Relaxed structures from a DFT study of an adlayer of Me-amd on Si-terminated MnP-type RhSi(011) (axes b < a < c)

They can include metastable forms and reference structures, such as a clean host or a free molecule. Learned potentials proposed many of the starting structures, and made any amorphous part.

A slab (C4H9N2Rh48Si48), relaxed in rev-vdW-DF2 with the first 48 atoms held:
111
Lattice="13.2151 0 0 -5.5688 11.9845 0 0 0 27.5" pbc="T T F"
Si 12.645 1.027 6
Si 5.431 1.414 6
Si 7.949 4.023 6
Si 0.735 4.41 6
Si 3.253 7.019 6
Si 9.255 7.406 6
Si -1.443 10.016 6
Si 4.559 10.403 6
Rh 10.353 0.718 6.726
Rh 1.421 2.201 6.726
Rh 5.657 3.714 6.726
Rh 9.94 5.197 6.726
Rh 0.961 6.71 6.726
Rh 5.244 8.194 6.726
Rh -3.735 9.707 6.726
Rh 0.548 11.19 6.726
Rh 3.475 0.243 6.992
Rh 7.711 1.756 6.992
Rh -1.221 3.239 6.992
Rh 3.015 4.752 6.992
Rh 7.298 6.235 6.992
Rh -1.681 7.748 6.992
Rh 2.602 9.231 6.992
Rh 6.838 10.744 6.992
Si 3.701 2.543 7.718
Si 9.702 2.93 7.718
Si -0.995 5.539 7.718
Si 5.006 5.926 7.718
Si 7.524 8.535 7.718
Si 0.31 8.922 7.718
Si 2.828 11.531 7.718
Si -4.386 11.918 7.718
Si 0.161 2.173 8.795
Si 6.162 2.559 8.795
Si 8.68 5.169 8.795
Si 1.466 5.556 8.795
Si 3.984 8.165 8.795
Si -3.23 8.552 8.795
Si -0.712 11.161 8.795
Si 5.289 11.548 8.795
Rh 6.848 0.35 9.521
Rh 11.084 1.863 9.521
Rh 2.152 3.346 9.521
Rh 6.388 4.859 9.521
Rh -2.544 6.343 9.521
Rh 1.692 7.856 9.521
Rh 5.975 9.339 9.521
Rh -3.004 10.852 9.521
Rh 4.215 1.373 9.712
Rh 8.441 2.928 9.728
Rh -0.47 4.39 9.736
Rh 3.744 5.935 9.677
Rh 8.039 7.384 9.744
Rh -0.951 8.916 9.729
Rh 3.354 10.383 9.738
Rh 7.575 11.914 9.74
Si 4.432 3.72 10.374
Si 9.131 0.712 10.471
Si 1.927 1.09 10.524
Si 10.447 4.081 10.484
Si -0.273 6.703 10.472
Si 5.751 7.056 10.515
Si 8.25 9.698 10.491
Si 1.062 10.059 10.486
Si 5.61 0.406 11.642
Si 2.318 6.805 11.641
Si 11.75 0.806 11.684
Si 0.95 3.441 11.712
Si 6.969 3.825 11.721
Si 9.4 6.46 11.68
Si 4.753 9.434 11.681
Si -2.386 9.804 11.676
Rh 3.011 4.587 12.062
Rh 7.701 1.577 12.23
Rh -1.691 7.577 12.25
Rh 3.304 0.185 12.285
Rh 5.008 2.582 12.3
Rh -1.373 3.175 12.27
Rh 7.108 6.136 12.315
Rh 2.45 9.159 12.28
Rh 6.845 10.574 12.281
Rh 9.228 4.161 12.507
Rh 0.32 5.639 12.487
Rh 4.525 7.125 12.522
Rh 8.836 8.643 12.51
Rh -0.152 10.148 12.513
Rh 4.152 11.632 12.487
Rh 0.761 1.223 12.567
Si 9.937 1.951 13.013
Si -1.989 5.35 13.03
Si 0.546 7.934 13.035
Si 1.853 11.336 13.04
Si 6.525 8.312 13.073
Si -4.141 10.958 13.074
Si 2.838 2.477 13.239
Si 5.064 4.827 13.226
N 2.997 2.921 15.037
N 4.908 4.384 15.022
H 1.393 1.595 15.238
H 6.824 5.208 15.174
C 3.906 3.72 15.642
C 5.987 4.967 15.845
C 1.956 2.294 15.873
H 1.241 3.039 16.258
H 5.677 5.904 16.337
H 6.346 4.251 16.596
H 2.386 1.726 16.71
C 3.781 3.882 17.137
H 2.728 3.999 17.42
H 4.327 4.754 17.499
H 4.163 2.993 17.664

A slab (C4H9N2Rh48Si48), relaxed in rev-vdW-DF2 with the first 48 atoms held:
111
Lattice="13.2151 0 0 -5.5688 11.9845 0 0 0 27.5" pbc="T T F"
Si 12.645 1.027 6
Si 5.431 1.414 6
Si 7.949 4.023 6
Si 0.735 4.41 6
Si 3.253 7.019 6
Si 9.255 7.406 6
Si -1.443 10.016 6
Si 4.559 10.403 6
Rh 10.353 0.718 6.726
Rh 1.421 2.201 6.726
Rh 5.657 3.714 6.726
Rh 9.94 5.197 6.726
Rh 0.961 6.71 6.726
Rh 5.244 8.194 6.726
Rh -3.735 9.707 6.726
Rh 0.548 11.19 6.726
Rh 3.475 0.243 6.992
Rh 7.711 1.756 6.992
Rh -1.221 3.239 6.992
Rh 3.015 4.752 6.992
Rh 7.298 6.235 6.992
Rh -1.681 7.748 6.992
Rh 2.602 9.231 6.992
Rh 6.838 10.744 6.992
Si 3.701 2.543 7.718
Si 9.702 2.93 7.718
Si -0.995 5.539 7.718
Si 5.006 5.926 7.718
Si 7.524 8.535 7.718
Si 0.31 8.922 7.718
Si 2.828 11.531 7.718
Si -4.386 11.918 7.718
Si 0.161 2.173 8.795
Si 6.162 2.559 8.795
Si 8.68 5.169 8.795
Si 1.466 5.556 8.795
Si 3.984 8.165 8.795
Si -3.23 8.552 8.795
Si -0.712 11.161 8.795
Si 5.289 11.548 8.795
Rh 6.848 0.35 9.521
Rh 11.084 1.863 9.521
Rh 2.152 3.346 9.521
Rh 6.388 4.859 9.521
Rh -2.544 6.343 9.521
Rh 1.692 7.856 9.521
Rh 5.975 9.339 9.521
Rh -3.004 10.852 9.521
Rh 4.215 1.372 9.71
Rh 8.441 2.927 9.728
Rh -0.47 4.39 9.736
Rh 3.743 5.935 9.676
Rh 8.039 7.383 9.744
Rh -0.951 8.916 9.729
Rh 3.354 10.383 9.738
Rh 7.575 11.914 9.741
Si 4.431 3.722 10.372
Si 9.132 0.712 10.471
Si 1.928 1.09 10.523
Si 10.447 4.081 10.484
Si -0.273 6.702 10.472
Si 5.75 7.056 10.518
Si 8.25 9.698 10.491
Si 1.063 10.059 10.486
Si 5.611 0.403 11.642
Si 2.32 6.806 11.641
Si 11.751 0.806 11.685
Si 0.952 3.441 11.711
Si 6.97 3.826 11.722
Si 9.401 6.46 11.68
Si 4.754 9.432 11.682
Si -2.386 9.803 11.676
Rh 3.013 4.588 12.064
Rh 7.702 1.577 12.229
Rh -1.69 7.576 12.25
Rh 3.305 0.184 12.284
Rh 5.009 2.581 12.292
Rh -1.371 3.174 12.271
Rh 7.108 6.136 12.316
Rh 2.451 9.159 12.28
Rh 6.845 10.574 12.281
Rh 9.229 4.161 12.508
Rh 0.321 5.639 12.487
Rh 4.526 7.123 12.526
Rh 8.836 8.642 12.511
Rh -0.152 10.147 12.513
Rh 4.153 11.631 12.487
Rh 0.762 1.223 12.566
Si 9.938 1.951 13.013
Si -1.987 5.349 13.029
Si 0.547 7.933 13.035
Si 1.854 11.336 13.04
Si 6.525 8.312 13.073
Si -4.141 10.958 13.075
Si 2.843 2.474 13.234
Si 5.066 4.822 13.232
N 3.006 2.92 15.028
N 4.942 4.35 15.026
H 1.084 2.106 15.158
H 6.634 5.568 15.188
C 3.995 3.606 15.645
C 1.898 2.386 15.845
C 6.004 4.957 15.85
H 6.649 4.188 16.303
H 2.19 1.48 16.4
H 1.506 3.143 16.537
H 5.597 5.61 16.637
C 4.054 3.555 17.151
H 5.087 3.408 17.488
H 3.448 2.745 17.561
H 3.702 4.505 17.586

A slab (C4H9N2Rh48Si48), relaxed in rev-vdW-DF2 with the first 48 atoms held:
111
Lattice="13.2151 0 0 -5.5688 11.9845 0 0 0 27.5" pbc="T T F"
Si 12.645 1.027 6
Si 5.431 1.414 6
Si 7.949 4.023 6
Si 0.735 4.41 6
Si 3.253 7.019 6
Si 9.255 7.406 6
Si -1.443 10.016 6
Si 4.559 10.403 6
Rh 10.353 0.718 6.726
Rh 1.421 2.201 6.726
Rh 5.657 3.714 6.726
Rh 9.94 5.197 6.726
Rh 0.961 6.71 6.726
Rh 5.244 8.194 6.726
Rh -3.735 9.707 6.726
Rh 0.548 11.19 6.726
Rh 3.475 0.243 6.992
Rh 7.711 1.756 6.992
Rh -1.221 3.239 6.992
Rh 3.015 4.752 6.992
Rh 7.298 6.235 6.992
Rh -1.681 7.748 6.992
Rh 2.602 9.231 6.992
Rh 6.838 10.744 6.992
Si 3.701 2.543 7.718
Si 9.702 2.93 7.718
Si -0.995 5.539 7.718
Si 5.006 5.926 7.718
Si 7.524 8.535 7.718
Si 0.31 8.922 7.718
Si 2.828 11.531 7.718
Si -4.386 11.918 7.718
Si 0.161 2.173 8.795
Si 6.162 2.559 8.795
Si 8.68 5.169 8.795
Si 1.466 5.556 8.795
Si 3.984 8.165 8.795
Si -3.23 8.552 8.795
Si -0.712 11.161 8.795
Si 5.289 11.548 8.795
Rh 6.848 0.35 9.521
Rh 11.084 1.863 9.521
Rh 2.152 3.346 9.521
Rh 6.388 4.859 9.521
Rh -2.544 6.343 9.521
Rh 1.692 7.856 9.521
Rh 5.975 9.339 9.521
Rh -3.004 10.852 9.521
Rh 4.223 1.396 9.73
Rh 8.443 2.918 9.733
Rh 3.742 5.917 9.728
Rh 8.044 7.385 9.73
Rh -0.955 8.909 9.723
Rh 3.353 10.384 9.716
Rh 7.566 11.91 9.731
Rh -0.456 4.413 9.775
Si 9.124 0.704 10.485
Si 1.928 1.079 10.47
Si 4.433 3.706 10.476
Si 10.448 4.079 10.497
Si -0.256 6.712 10.516
Si 5.749 7.076 10.475
Si 8.249 9.696 10.476
Si 1.057 10.066 10.46
Si 5.617 0.451 11.669
Si 11.695 0.804 11.664
Si 0.901 3.451 11.66
Si 7.012 3.788 11.663
Si 9.435 6.451 11.658
Si 2.26 6.796 11.676
Si 4.733 9.455 11.656
Si -2.389 9.76 11.656
Rh 3.313 0.151 12.245
Rh 3.013 4.569 12.242
Rh 2.437 9.156 12.206
Rh 7.706 1.572 12.264
Rh -1.4 3.158 12.295
Rh 7.129 6.162 12.256
Rh -1.682 7.556 12.251
Rh 6.832 10.571 12.258
Rh 0.714 1.161 12.494
Rh 5.019 2.634 12.498
Rh 9.226 4.165 12.513
Rh 4.518 7.153 12.483
Rh 8.826 8.624 12.494
Rh -0.169 10.124 12.464
Rh 4.14 11.628 12.506
Rh 0.323 5.603 12.584
Si 2.726 2.324 13
Si 5.234 4.948 13.031
Si 6.516 8.336 13.032
Si -4.154 10.928 13.034
Si 1.833 11.299 13.029
Si 9.927 1.944 13.06
Si -2.007 5.362 13.069
Si 0.532 7.938 13.232
H 0.312 3.319 14.637
N 0.703 5.371 14.74
N 0.821 7.676 14.988
H 0.626 9.73 15.296
C 0.703 4.049 15.358
C 0.903 6.417 15.508
H 1.722 3.731 15.645
C 0.921 8.841 15.869
H 1.951 9.001 16.23
H 0.058 4.012 16.252
H 0.238 8.757 16.727
C 1.22 6.271 16.974
H 1.76 5.338 17.166
H 1.833 7.104 17.334
H 0.294 6.252 17.571

A slab (C4H9N2Rh48Si48), relaxed in rev-vdW-DF2 with the first 48 atoms held:
111
Lattice="13.2151 0 0 -5.5688 11.9845 0 0 0 27.5" pbc="T T F"
Si 12.645 1.027 6
Si 5.431 1.414 6
Si 7.949 4.023 6
Si 0.735 4.41 6
Si 3.253 7.019 6
Si 9.255 7.406 6
Si -1.443 10.016 6
Si 4.559 10.403 6
Rh 10.353 0.718 6.726
Rh 1.421 2.201 6.726
Rh 5.657 3.714 6.726
Rh 9.94 5.197 6.726
Rh 0.961 6.71 6.726
Rh 5.244 8.194 6.726
Rh -3.735 9.707 6.726
Rh 0.548 11.19 6.726
Rh 3.475 0.243 6.992
Rh 7.711 1.756 6.992
Rh -1.221 3.239 6.992
Rh 3.015 4.752 6.992
Rh 7.298 6.235 6.992
Rh -1.681 7.748 6.992
Rh 2.602 9.231 6.992
Rh 6.838 10.744 6.992
Si 3.701 2.543 7.718
Si 9.702 2.93 7.718
Si -0.995 5.539 7.718
Si 5.006 5.926 7.718
Si 7.524 8.535 7.718
Si 0.31 8.922 7.718
Si 2.828 11.531 7.718
Si -4.386 11.918 7.718
Si 0.161 2.173 8.795
Si 6.162 2.559 8.795
Si 8.68 5.169 8.795
Si 1.466 5.556 8.795
Si 3.984 8.165 8.795
Si -3.23 8.552 8.795
Si -0.712 11.161 8.795
Si 5.289 11.548 8.795
Rh 6.848 0.35 9.521
Rh 11.084 1.863 9.521
Rh 2.152 3.346 9.521
Rh 6.388 4.859 9.521
Rh -2.544 6.343 9.521
Rh 1.692 7.856 9.521
Rh 5.975 9.339 9.521
Rh -3.004 10.852 9.521
Rh 4.225 1.396 9.716
Rh 8.439 2.921 9.731
Rh -0.473 4.392 9.73
Rh 3.747 5.914 9.733
Rh -0.954 8.913 9.728
Rh 3.348 10.381 9.73
Rh 7.564 11.905 9.723
Rh 8.063 7.41 9.775
Si 9.121 0.707 10.476
Si 1.929 1.078 10.46
Si 4.429 3.7 10.485
Si 10.447 4.075 10.47
Si -0.263 6.702 10.476
Si 5.752 7.075 10.497
Si 8.263 9.708 10.517
Si 1.053 10.072 10.474
Si 5.606 0.466 11.656
Si 11.699 0.771 11.657
Si 0.921 3.447 11.669
Si 6.999 3.8 11.664
Si 9.42 6.447 11.66
Si 2.316 6.784 11.663
Si 4.739 9.447 11.658
Si -2.437 9.792 11.676
Rh 3.31 0.168 12.204
Rh -1.382 3.147 12.245
Rh -1.684 7.565 12.241
Rh 7.705 1.582 12.258
Rh 3.01 4.568 12.264
Rh 7.119 6.153 12.295
Rh 2.433 9.158 12.256
Rh 6.838 10.552 12.252
Rh 0.705 1.135 12.465
Rh 5.013 2.64 12.506
Rh 9.233 4.157 12.493
Rh 0.323 5.63 12.497
Rh 4.53 7.161 12.513
Rh -0.178 10.149 12.482
Rh 4.13 11.62 12.494
Rh 8.841 8.599 12.585
Si 9.934 1.939 13.034
Si 2.706 2.311 13.028
Si -1.97 5.32 12.999
Si 0.538 7.944 13.031
Si 1.82 11.332 13.032
Si 5.231 4.94 13.06
Si 6.512 8.358 13.069
Si -4.162 10.933 13.233
H 8.814 6.316 14.644
N 9.23 8.363 14.739
N -3.854 10.668 14.986
H 1.526 0.736 15.311
C 9.229 7.041 15.356
C -3.764 9.408 15.502
H -2.966 6.71 15.621
C -3.72 11.83 15.867
H 2.892 0.007 16.184
H 8.603 7.011 16.264
H -4.365 11.739 16.753
C -3.404 9.263 16.959
H -2.909 8.306 17.148
H -2.732 10.067 17.281
H -4.306 9.307 17.591

A slab (C4H9N2Rh48Si48), relaxed in rev-vdW-DF2 with the first 48 atoms held:
111
Lattice="13.2151 0 0 -5.5688 11.9845 0 0 0 27.5" pbc="T T F"
Si 12.645 1.027 6
Si 5.431 1.414 6
Si 7.949 4.023 6
Si 0.735 4.41 6
Si 3.253 7.019 6
Si 9.255 7.406 6
Si -1.443 10.016 6
Si 4.559 10.403 6
Rh 10.353 0.718 6.726
Rh 1.421 2.201 6.726
Rh 5.657 3.714 6.726
Rh 9.94 5.197 6.726
Rh 0.961 6.71 6.726
Rh 5.244 8.194 6.726
Rh -3.735 9.707 6.726
Rh 0.548 11.19 6.726
Rh 3.475 0.243 6.992
Rh 7.711 1.756 6.992
Rh -1.221 3.239 6.992
Rh 3.015 4.752 6.992
Rh 7.298 6.235 6.992
Rh -1.681 7.748 6.992
Rh 2.602 9.231 6.992
Rh 6.838 10.744 6.992
Si 3.701 2.543 7.718
Si 9.702 2.93 7.718
Si -0.995 5.539 7.718
Si 5.006 5.926 7.718
Si 7.524 8.535 7.718
Si 0.31 8.922 7.718
Si 2.828 11.531 7.718
Si -4.386 11.918 7.718
Si 0.161 2.173 8.795
Si 6.162 2.559 8.795
Si 8.68 5.169 8.795
Si 1.466 5.556 8.795
Si 3.984 8.165 8.795
Si -3.23 8.552 8.795
Si -0.712 11.161 8.795
Si 5.289 11.548 8.795
Rh 6.848 0.35 9.521
Rh 11.084 1.863 9.521
Rh 2.152 3.346 9.521
Rh 6.388 4.859 9.521
Rh -2.544 6.343 9.521
Rh 1.692 7.856 9.521
Rh 5.975 9.339 9.521
Rh -3.004 10.852 9.521
Rh 4.227 1.396 9.729
Rh 8.424 2.903 9.711
Rh -0.455 4.398 9.677
Rh 3.743 5.919 9.738
Rh 8.053 7.391 9.728
Rh -0.951 8.904 9.744
Rh 3.352 10.392 9.741
Rh 7.566 11.91 9.736
Si 10.462 4.089 10.374
Si 9.132 0.709 10.524
Si 1.934 1.079 10.472
Si 4.415 3.704 10.486
Si -0.284 6.691 10.516
Si 5.754 7.083 10.471
Si 8.254 9.696 10.484
Si 1.059 10.071 10.491
Si 0.935 3.473 11.641
Si 6.959 3.76 11.642
Si 5.636 0.469 11.676
Si 11.675 0.814 11.713
Si 9.488 6.435 11.721
Si 2.292 6.788 11.681
Si 4.735 9.498 11.685
Si -2.363 9.749 11.68
Rh -1.369 3.166 12.063
Rh 3.324 0.162 12.25
Rh 7.14 6.151 12.23
Rh 7.731 1.577 12.284
Rh 9.186 4.132 12.298
Rh 3.014 4.584 12.28
Rh -1.69 7.534 12.315
Rh 2.446 9.165 12.281
Rh 6.844 10.58 12.27
Rh 0.719 1.169 12.488
Rh 5.007 2.64 12.513
Rh 0.294 5.609 12.523
Rh 4.539 7.169 12.487
Rh 8.84 8.625 12.507
Rh -0.146 10.157 12.51
Rh 4.175 11.692 12.567
Si 2.705 2.34 13.035
Si 5.24 4.96 13.04
Si 6.537 8.336 13.012
Si -4.139 10.937 13.03
Si 0.528 7.922 13.074
Si 1.854 11.349 13.074
Si 10.004 2.121 13.239
Si -2.018 5.128 13.226
N 10.331 2.456 15.038
N 10.852 4.806 15.022
H 9.819 0.438 15.237
H -2.404 6.892 15.163
C 10.662 3.62 15.644
C -2.294 6.033 15.842
C 10.196 1.25 15.876
H 11.168 0.925 16.28
H -1.324 6.138 16.354
H 10.104 6.071 16.575
H 9.483 1.397 16.7
C 10.834 3.579 17.142
H 11.397 2.685 17.436
H -1.846 4.452 17.518
H 9.856 3.529 17.649

A slab (C8H18N4Rh48Si48), relaxed in rev-vdW-DF2 with the first 48 atoms held:
126
Lattice="13.2151 0 0 -5.5688 11.9845 0 0 0 27.5" pbc="T T F"
Si 12.645 1.027 6
Si 5.431 1.414 6
Si 7.949 4.023 6
Si 0.735 4.41 6
Si 3.253 7.019 6
Si 9.255 7.406 6
Si -1.443 10.016 6
Si 4.559 10.403 6
Rh 10.353 0.718 6.726
Rh 1.421 2.201 6.726
Rh 5.657 3.714 6.726
Rh 9.94 5.197 6.726
Rh 0.961 6.71 6.726
Rh 5.244 8.194 6.726
Rh -3.735 9.707 6.726
Rh 0.548 11.19 6.726
Rh 3.475 0.243 6.992
Rh 7.711 1.756 6.992
Rh -1.221 3.239 6.992
Rh 3.015 4.752 6.992
Rh 7.298 6.235 6.992
Rh -1.681 7.748 6.992
Rh 2.602 9.231 6.992
Rh 6.838 10.744 6.992
Si 3.701 2.543 7.718
Si 9.702 2.93 7.718
Si -0.995 5.539 7.718
Si 5.006 5.926 7.718
Si 7.524 8.535 7.718
Si 0.31 8.922 7.718
Si 2.828 11.531 7.718
Si -4.386 11.918 7.718
Si 0.161 2.173 8.795
Si 6.162 2.559 8.795
Si 8.68 5.169 8.795
Si 1.466 5.556 8.795
Si 3.984 8.165 8.795
Si -3.23 8.552 8.795
Si -0.712 11.161 8.795
Si 5.289 11.548 8.795
Rh 6.848 0.35 9.521
Rh 11.084 1.863 9.521
Rh 2.152 3.346 9.521
Rh 6.388 4.859 9.521
Rh -2.544 6.343 9.521
Rh 1.692 7.856 9.521
Rh 5.975 9.339 9.521
Rh -3.004 10.852 9.521
Rh 4.218 1.369 9.711
Rh 8.439 2.944 9.677
Rh -0.476 4.387 9.748
Rh 3.743 5.938 9.68
Rh -0.945 8.921 9.739
Rh 3.347 10.36 9.716
Rh 7.575 11.922 9.741
Rh 8.043 7.383 9.75
Si 9.129 0.728 10.371
Si 4.423 3.723 10.366
Si 1.929 1.092 10.523
Si 10.446 4.061 10.516
Si -0.274 6.703 10.481
Si 5.757 7.044 10.518
Si 8.257 9.701 10.481
Si 1.062 10.063 10.522
Si 5.646 0.388 11.691
Si 11.702 0.829 11.74
Si 0.916 3.439 11.728
Si 6.971 3.837 11.699
Si 9.41 6.435 11.697
Si 2.311 6.817 11.656
Si 4.744 9.371 11.663
Si -2.35 9.805 11.695
Rh 7.696 1.591 12.053
Rh 2.998 4.584 12.066
Rh 6.833 10.565 12.247
Rh 3.313 0.187 12.286
Rh 5.01 2.58 12.281
Rh -1.404 3.142 12.318
Rh 7.115 6.133 12.329
Rh -1.686 7.575 12.267
Rh 2.436 9.169 12.297
Rh 4.145 11.57 12.291
Rh 9.212 4.12 12.524
Rh 0.314 5.641 12.496
Rh 4.528 7.11 12.529
Rh 8.841 8.639 12.497
Rh 0.75 1.211 12.564
Rh -0.115 10.189 12.566
Si -4.145 10.952 13.045
Si -2.002 5.317 13.058
Si 0.553 7.945 13.071
Si 6.535 8.309 13.073
Si 9.767 1.831 13.198
Si 2.836 2.466 13.222
Si 5.067 4.811 13.212
Si 1.973 11.456 13.218
N 9.595 1.396 15.007
N 3.009 2.903 15.031
N 4.954 4.315 15.009
N 2.089 11.956 15.014
H 6.897 5.074 15.117
H 1.339 1.665 15.219
H 11.516 2.197 15.156
H 0.417 10.715 15.193
C 8.575 0.759 15.623
C 3.951 3.661 15.637
C 10.679 1.963 15.831
C 6.078 4.833 15.811
C 0.997 11.401 15.83
C 1.944 2.32 15.864
H 5.874 0.205 16.174
H 10.384 2.904 16.325
H 1.276 3.096 16.271
H 5.819 5.76 16.349
H 6.443 4.079 16.524
H 11.031 1.24 16.581
H 2.346 1.711 16.688
H 1.37 10.833 16.695
C 8.425 0.944 17.114
C 3.859 3.786 17.139
H 7.376 1.144 17.367
H 2.824 3.999 17.437
H 9.027 1.774 17.487
H 4.491 4.588 17.524
H 4.15 2.846 17.635
H 8.72 0.032 17.658

A slab (C8H18N4Rh48Si48), relaxed in rev-vdW-DF2 with the first 48 atoms held:
126
Lattice="13.2151 0 0 -5.5688 11.9845 0 0 0 27.5" pbc="T T F"
Si 12.645 1.027 6
Si 5.431 1.414 6
Si 7.949 4.023 6
Si 0.735 4.41 6
Si 3.253 7.019 6
Si 9.255 7.406 6
Si -1.443 10.016 6
Si 4.559 10.403 6
Rh 10.353 0.718 6.726
Rh 1.421 2.201 6.726
Rh 5.657 3.714 6.726
Rh 9.94 5.197 6.726
Rh 0.961 6.71 6.726
Rh 5.244 8.194 6.726
Rh -3.735 9.707 6.726
Rh 0.548 11.19 6.726
Rh 3.475 0.243 6.992
Rh 7.711 1.756 6.992
Rh -1.221 3.239 6.992
Rh 3.015 4.752 6.992
Rh 7.298 6.235 6.992
Rh -1.681 7.748 6.992
Rh 2.602 9.231 6.992
Rh 6.838 10.744 6.992
Si 3.701 2.543 7.718
Si 9.702 2.93 7.718
Si -0.995 5.539 7.718
Si 5.006 5.926 7.718
Si 7.524 8.535 7.718
Si 0.31 8.922 7.718
Si 2.828 11.531 7.718
Si -4.386 11.918 7.718
Si 0.161 2.173 8.795
Si 6.162 2.559 8.795
Si 8.68 5.169 8.795
Si 1.466 5.556 8.795
Si 3.984 8.165 8.795
Si -3.23 8.552 8.795
Si -0.712 11.161 8.795
Si 5.289 11.548 8.795
Rh 6.848 0.35 9.521
Rh 11.084 1.863 9.521
Rh 2.152 3.346 9.521
Rh 6.388 4.859 9.521
Rh -2.544 6.343 9.521
Rh 1.692 7.856 9.521
Rh 5.975 9.339 9.521
Rh -3.004 10.852 9.521
Rh 4.233 1.407 9.74
Rh 8.438 2.915 9.748
Rh -0.467 4.401 9.739
Rh 3.724 5.9 9.71
Rh 8.067 7.395 9.68
Rh -0.971 8.899 9.716
Rh 3.374 10.392 9.677
Rh 7.566 11.904 9.75
Si 5.772 7.077 10.365
Si 1.072 10.083 10.371
Si 9.109 0.698 10.516
Si 1.932 1.089 10.481
Si 4.437 3.707 10.523
Si 10.453 4.074 10.481
Si -0.277 6.702 10.522
Si 8.222 9.688 10.518
Si 5.649 0.476 11.74
Si 11.699 0.759 11.697
Si 0.927 3.499 11.695
Si 6.992 3.778 11.728
Si 9.467 6.466 11.656
Si 2.232 6.782 11.691
Si 4.802 9.437 11.699
Si -2.457 9.749 11.663
Rh 7.153 6.149 12.066
Rh 2.459 9.148 12.053
Rh 3.315 0.162 12.247
Rh 7.701 1.549 12.318
Rh -1.376 3.161 12.267
Rh 3.033 4.582 12.285
Rh 4.487 7.129 12.279
Rh -1.667 7.572 12.298
Rh -0.21 10.133 12.291
Rh 6.823 10.535 12.329
Rh 0.721 1.172 12.497
Rh 9.242 4.16 12.496
Rh 8.799 8.6 12.53
Rh 4.114 11.589 12.525
Rh 5.041 2.689 12.564
Rh 0.333 5.687 12.566
Si 2.723 2.355 13.044
Si 9.925 1.924 13.058
Si -1.984 5.347 13.071
Si -4.175 10.925 13.073
Si 5.3 5.11 13.222
Si 0.602 8.115 13.218
Si 6.486 8.121 13.212
Si 1.804 11.128 13.198
N 5.613 5.454 15.032
N 6.077 7.813 15.008
N 1.01 8.431 15.013
N 1.479 10.789 15.006
H 5.945 9.895 15.111
H 6.95 0.884 15.154
H 5.185 3.42 15.222
H 0.601 6.389 15.191
C 5.9 6.629 15.637
C 1.335 9.595 15.622
C 7.097 0.027 15.829
C 0.977 7.205 15.828
C 6.067 9.052 15.807
C 5.522 4.246 15.868
H 1.986 6.915 16.167
H 8.074 0.163 16.323
H 6.503 3.964 16.284
H 7.013 9.209 16.351
H 5.225 9.066 16.515
H 6.293 0.037 16.58
H 4.794 4.359 16.686
H 0.308 7.3 16.696
C 6.039 6.603 17.14
C 1.567 9.538 17.113
H 2.193 8.672 17.366
H 6.65 5.747 17.45
H 6.509 7.51 17.525
H 2.065 10.436 17.485
H 5.056 6.49 17.628
H 0.617 9.419 17.658
